Relaxed surfaces of GeGa2Te4 (R-3m)

Miller indices refer to the conventional cell with roughly a = 4.2 Å, c = 42.8 Å. A slab's termination, or an adsorbate's site, needn't be the most stable one. Unless it was free, the lattice is the bulk crystal's, which may come from another functional.

A (0001) slab (2 Ga, 1 Ge and 4 Te atoms), relaxed in r2SCAN+rVV10:
7
Lattice="4.1684 0 0 -2.0842 3.6099 0 0 0 25.1011" pbc="T T F"
Te 0 0 7.132
Ga 2.084 1.203 8.332
Te 2.084 1.203 10.881
Ge 0 0 12.551
Te 0 2.407 14.22
Ga 0 2.407 16.769
Te 0 0 17.969
